Relaxed surfaces of Hf2ZrAs (Cmcm)

Miller indices refer to the conventional cell with roughly a = 3.7 Å, b = 10.7 Å, c = 8.4 Å. A slab's termination, or an adsorbate's site, needn't be the most stable one. Unless it was free, the lattice is the bulk crystal's, which may come from another functional.

A (001) slab with AsZr beyond the crystal's formula (As4Hf6Zr4), relaxed in r2SCAN:
14
Lattice="3.6231 0 0 1.8116 5.2538 0 0 0 27.8283" pbc="T T F"
As 3.623 2.806 7.47
Zr 1.812 0.749 7.689
Hf 1.812 3.766 9.26
Hf 3.623 1.397 10.012
As 1.812 2.409 11.778
Zr 3.623 4.605 11.762
Hf 3.623 1.432 13.58
Hf 1.812 3.822 14.248
Zr 1.812 0.649 16.066
As 3.623 2.845 16.05
Hf 1.812 3.857 17.816
Hf 3.623 1.488 18.568
Zr 3.623 4.505 20.14
As 1.812 2.448 20.359

A (001) slab with Zr2 beyond the crystal's formula (As6Hf12Zr8), relaxed in r2SCAN:
26
Lattice="5.5574 0 0 -2.3621 6.8504 0 0 0 27.8283" pbc="T T F"
As 1.716 2.462 7.486
Zr 2.999 4.904 7.721
Zr 4.371 1.517 7.768
Hf 1.492 0.353 9.208
Hf 0.179 4.045 9.19
Hf 3.036 2.972 10.007
Hf 1.906 6.403 10.041
Zr 0.01 1.931 11.725
As 2.679 0.932 11.776
As 1.501 4.344 11.783
Zr -1.156 5.34 11.776
Hf 3.019 2.957 13.573
Hf 1.842 6.385 13.587
Hf 1.353 0.465 14.242
Hf 0.177 3.893 14.255
As 1.694 2.507 16.046
Zr 4.351 1.51 16.052
Zr 3.185 4.919 16.103
As 0.516 5.918 16.053
Hf 1.289 0.447 17.788
Hf 0.159 3.878 17.821
Hf 3.016 2.806 18.638
Hf 1.703 6.497 18.62
Zr 0.197 1.946 20.107
Zr -1.176 5.334 20.06
As 1.48 4.388 20.342

A (001) slab with Hf2Zr2 beyond the crystal's formula (As6Hf14Zr8), relaxed in r2SCAN:
28
Lattice="5.5574 0 0 2.3621 6.8504 0 0 0 31.4265" pbc="T T F"
Hf 3.958 4.054 8.928
As 3.123 1.058 9.237
Zr 5.783 1.843 9.474
Zr 6.725 5.368 9.575
Hf 3.832 6.321 10.932
Hf 2.559 2.995 11.156
Hf 4.267 0.455 11.838
Hf 5.361 3.884 11.758
Zr 1.202 1.495 13.552
As 3.877 2.498 13.592
Zr 2.368 4.95 13.592
As 5.035 5.922 13.565
Hf 4.2 0.465 15.373
Hf 5.386 3.892 15.381
Hf 2.533 2.959 16.045
Hf 3.719 6.385 16.054
Zr 5.552 1.9 17.835
As 4.043 4.353 17.835
As 2.884 0.928 17.861
Zr 6.717 5.355 17.875
Hf 3.652 6.395 19.588
Hf 2.559 2.967 19.669
Hf 5.36 3.855 20.271
Hf 4.088 0.529 20.495
Zr 1.195 1.483 21.852
Zr 2.137 5.007 21.952
As 4.797 5.792 22.189
Hf 3.961 2.797 22.498
